Relaxed surfaces of Zr2BN (Cmcm)

Miller indices refer to the conventional cell with roughly a = 3.4 Å, b = 19.2 Å, c = 3.2 Å. A slab's termination, or an adsorbate's site, needn't be the most stable one. Unless it was free, the lattice is the bulk crystal's, which may come from another functional.

A (010) slab with OH added as an adsorbate (8 B, 1 H, 8 N, 1 O and 16 Zr atoms), relaxed in r2SCAN with the first 16 atoms held:
34
Lattice="0 6.7339 0 -6.4077 -3.3669 0 0 0 22.3127" pbc="T T F"
N -5.607 -1.683 6.201
N -5.607 1.683 6.201
N -2.403 1.683 6.201
N -2.403 5.05 6.201
Zr -4.005 0 6.376
Zr -0.801 0 6.376
Zr -4.005 3.367 6.376
Zr -0.801 3.367 6.376
Zr -5.607 -1.683 8.464
N -4.005 0 8.542
N -0.801 0 8.542
Zr -5.607 1.683 8.464
Zr -2.403 1.683 8.464
N -4.005 3.367 8.542
N -0.801 3.367 8.542
Zr -2.403 5.05 8.464
Zr -4.001 0 10.778
Zr -0.801 -0.002 10.775
Zr -4.009 3.367 10.778
Zr -0.801 3.367 10.767
B -5.605 -1.69 11.753
B -5.601 1.694 11.759
B -2.405 1.677 11.753
B -2.409 5.061 11.759
B -4.011 -1.685 12.615
B -3.999 1.682 12.615
B -0.801 1.696 12.57
B -0.801 5.033 12.569
Zr -5.61 -0.004 13.49
Zr -2.399 3.363 13.49
Zr -2.327 -0.004 13.58
Zr -5.682 3.363 13.58
O -0.801 -0.14 15.205
H -0.801 0.493 15.929

A (010) slab with OH added as an adsorbate (8 B, 1 H, 8 N, 1 O and 16 Zr atoms), relaxed in r2SCAN with the first 16 atoms held:
34
Lattice="0 6.7339 0 -6.4077 -3.3669 0 0 0 22.3127" pbc="T T F"
N -5.607 -1.683 6.201
N -5.607 1.683 6.201
N -2.403 1.683 6.201
N -2.403 5.05 6.201
Zr -4.005 0 6.376
Zr -0.801 0 6.376
Zr -4.005 3.367 6.376
Zr -0.801 3.367 6.376
Zr -5.607 -1.683 8.464
N -4.005 0 8.542
N -0.801 0 8.542
Zr -5.607 1.683 8.464
Zr -2.403 1.683 8.464
N -4.005 3.367 8.542
N -0.801 3.367 8.542
Zr -2.403 5.05 8.464
Zr -4.005 0.019 10.767
Zr -0.801 0 10.798
Zr -4.005 3.348 10.767
Zr -0.801 3.367 10.798
B -5.618 -1.683 11.757
B -5.604 1.683 11.836
B -2.406 1.683 11.836
B -2.391 5.05 11.757
B -4.005 -1.683 12.4
B -4.005 1.683 12.64
B -0.816 1.683 12.644
B -0.786 5.05 12.644
Zr -5.561 -0.059 13.572
Zr -2.449 -0.059 13.572
Zr -5.561 3.425 13.572
Zr -2.449 3.425 13.572
O -4.005 -1.683 14.925
H -4.005 -1.683 15.892

A (010) slab with OH added as an adsorbate (8 B, 1 H, 8 N, 1 O and 16 Zr atoms), relaxed in r2SCAN with the first 16 atoms held:
34
Lattice="0 6.7339 0 -6.4077 -3.3669 0 0 0 22.3127" pbc="T T F"
N -5.607 -1.683 6.201
N -5.607 1.683 6.201
N -2.403 1.683 6.201
N -2.403 5.05 6.201
Zr -4.005 0 6.376
Zr -0.801 0 6.376
Zr -4.005 3.367 6.376
Zr -0.801 3.367 6.376
Zr -5.607 -1.683 8.464
N -4.005 0 8.542
N -0.801 0 8.542
Zr -5.607 1.683 8.464
Zr -2.403 1.683 8.464
N -4.005 3.367 8.542
N -0.801 3.367 8.542
Zr -2.403 5.05 8.464
Zr -4.012 0 10.763
Zr -0.806 0 10.776
Zr -4 3.367 10.776
Zr -0.794 3.367 10.763
B -5.607 -1.691 11.752
B -5.607 1.69 11.752
B -2.403 1.683 11.76
B -2.403 5.05 11.76
B -4.007 -1.683 12.602
B -4.007 1.683 12.602
B -0.799 1.684 12.602
B -0.799 5.05 12.602
Zr -5.607 -0.001 13.481
Zr -2.408 0 13.493
Zr -2.398 3.367 13.493
Zr -5.607 3.368 13.626
O -5.607 3.393 15.616
H -5.607 3.403 16.569

A (010) slab (8 B, 8 N and 16 Zr atoms), relaxed in HSE06+D4 with the first 16 atoms held:
32
Lattice="0 6.7339 0 -6.4077 -3.3669 0 0 0 22.3127" pbc="T T F"
N -5.607 -1.683 6.201
N -5.607 1.683 6.201
N -2.403 1.683 6.201
N -2.403 5.05 6.201
Zr -4.005 0 6.376
Zr -0.801 0 6.376
Zr -4.005 3.367 6.376
Zr -0.801 3.367 6.376
Zr -5.607 -1.683 8.464
N -4.005 0 8.542
N -0.801 0 8.542
Zr -5.607 1.683 8.464
Zr -2.403 1.683 8.464
N -4.005 3.367 8.542
N -0.801 3.367 8.542
Zr -2.403 5.05 8.464
Zr -4.005 0 10.743
Zr -0.801 0 10.743
Zr -4.005 3.367 10.743
Zr -0.801 3.367 10.743
B -5.607 -1.683 11.701
B -5.607 1.683 11.701
B -2.403 1.683 11.701
B -2.403 5.05 11.701
B -4.005 -1.683 12.538
B -4.005 1.683 12.538
B -0.801 1.683 12.538
B -0.801 5.05 12.538
Zr -5.607 0 13.44
Zr -2.403 0 13.44
Zr -5.607 3.367 13.44
Zr -2.403 3.367 13.44

A (010) slab with H added as an adsorbate (8 B, 1 H, 8 N and 16 Zr atoms), relaxed in HSE06+D4 with the first 16 atoms held:
33
Lattice="0 6.7339 0 -6.4077 -3.3669 0 0 0 22.3127" pbc="T T F"
N -5.607 -1.683 6.201
N -5.607 1.683 6.201
N -2.403 1.683 6.201
N -2.403 5.05 6.201
Zr -4.005 0 6.376
Zr -0.801 0 6.376
Zr -4.005 3.367 6.376
Zr -0.801 3.367 6.376
Zr -5.607 -1.683 8.464
N -4.005 0 8.542
N -0.801 0 8.542
Zr -5.607 1.683 8.464
Zr -2.403 1.683 8.464
N -4.005 3.367 8.542
N -0.801 3.367 8.542
Zr -2.403 5.05 8.464
Zr -3.999 0 10.749
Zr -0.801 0 10.739
Zr -4.011 3.367 10.749
Zr -0.801 3.367 10.729
B -5.605 -1.688 11.685
B -5.605 1.688 11.685
B -2.405 1.679 11.685
B -2.405 5.055 11.685
B -4.005 -1.683 12.55
B -4.005 1.683 12.55
B -0.801 1.702 12.507
B -0.801 5.032 12.507
Zr -5.613 0 13.412
Zr -2.397 3.367 13.412
Zr -2.328 0 13.476
Zr -5.682 3.367 13.476
H -0.801 0 14.921

A (010) slab with OH added as an adsorbate (8 B, 1 H, 8 N, 1 O and 16 Zr atoms), relaxed in HSE06+D4 with the first 16 atoms held:
34
Lattice="0 6.7339 0 -6.4077 -3.3669 0 0 0 22.3127" pbc="T T F"
N -5.607 -1.683 6.201
N -5.607 1.683 6.201
N -2.403 1.683 6.201
N -2.403 5.05 6.201
Zr -4.005 0 6.376
Zr -0.801 0 6.376
Zr -4.005 3.367 6.376
Zr -0.801 3.367 6.376
Zr -5.607 -1.683 8.464
N -4.005 0 8.542
N -0.801 0 8.542
Zr -5.607 1.683 8.464
Zr -2.403 1.683 8.464
N -4.005 3.367 8.542
N -0.801 3.367 8.542
Zr -2.403 5.05 8.464
Zr -4.002 0.001 10.743
Zr -0.801 0 10.732
Zr -4.008 3.368 10.743
Zr -0.801 3.367 10.725
B -5.607 -1.688 11.663
B -5.602 1.695 11.667
B -2.402 1.679 11.663
B -2.407 5.062 11.667
B -4.013 -1.685 12.549
B -3.997 1.682 12.549
B -0.801 1.698 12.496
B -0.801 5.035 12.5
Zr -5.615 -0.002 13.397
Zr -2.395 3.365 13.397
Zr -2.322 -0.003 13.481
Zr -5.687 3.364 13.481
O -0.801 -0.113 15.093
H -0.801 0.576 15.761

A (010) slab with OH added as an adsorbate (8 B, 1 H, 8 N, 1 O and 16 Zr atoms), relaxed in RPBE with the first 16 atoms held:
34
Lattice="0 6.7708 0 -6.4451 -3.3854 0 0 0 22.377" pbc="T T F"
N -4.028 0 6.199
N -0.806 0 6.199
N -4.028 3.385 6.199
N -0.806 3.385 6.199
Zr -5.639 -1.693 6.386
Zr -5.639 1.693 6.386
Zr -2.417 1.693 6.386
Zr -2.417 5.078 6.386
Zr -4.028 0 8.481
Zr -0.806 0 8.481
Zr -4.028 3.385 8.481
Zr -0.806 3.385 8.481
N -5.639 -1.693 8.572
N -5.639 1.693 8.572
N -2.417 1.693 8.572
N -2.417 5.078 8.572
Zr -5.638 -1.691 10.82
Zr -5.638 1.693 10.812
Zr -2.413 1.693 10.822
Zr -2.419 5.079 10.822
B -4.02 -0.011 11.811
B -0.806 0.008 11.806
B -4.025 3.393 11.806
B -0.811 3.374 11.81
B -5.638 0.016 12.625
B -5.638 3.374 12.621
B -2.409 0.002 12.667
B -2.421 3.387 12.666
Zr -4.03 1.697 13.547
Zr -0.8 5.082 13.546
Zr -4.101 -1.689 13.644
Zr -0.729 1.697 13.644
O -5.638 -1.539 15.305
H -5.639 -2.212 16.006

A (010) slab with OH added as an adsorbate (8 B, 1 H, 8 N, 1 O and 16 Zr atoms), relaxed in RPBE with the first 16 atoms held:
34
Lattice="0 6.7708 0 -6.4451 -3.3854 0 0 0 22.377" pbc="T T F"
N -4.028 0 6.199
N -0.806 0 6.199
N -4.028 3.385 6.199
N -0.806 3.385 6.199
Zr -5.639 -1.693 6.386
Zr -5.639 1.693 6.386
Zr -2.417 1.693 6.386
Zr -2.417 5.078 6.386
Zr -4.028 0 8.481
Zr -0.806 0 8.481
Zr -4.028 3.385 8.481
Zr -0.806 3.385 8.481
N -5.639 -1.693 8.572
N -5.639 1.693 8.572
N -2.417 1.693 8.572
N -2.417 5.078 8.572
Zr -5.643 -1.692 10.823
Zr -5.633 1.693 10.811
Zr -2.424 1.693 10.811
Zr -2.414 5.079 10.823
B -4.028 -0.008 11.81
B -0.806 0.001 11.814
B -4.028 3.394 11.809
B -0.805 3.386 11.814
B -5.637 0 12.656
B -2.419 0 12.656
B -5.637 3.386 12.656
B -2.419 3.386 12.656
Zr -4.028 1.693 13.545
Zr -0.811 1.693 13.558
Zr -0.8 5.079 13.558
Zr -4.028 -1.691 13.697
O -4.028 -1.67 15.708
H -4.028 -1.664 16.671
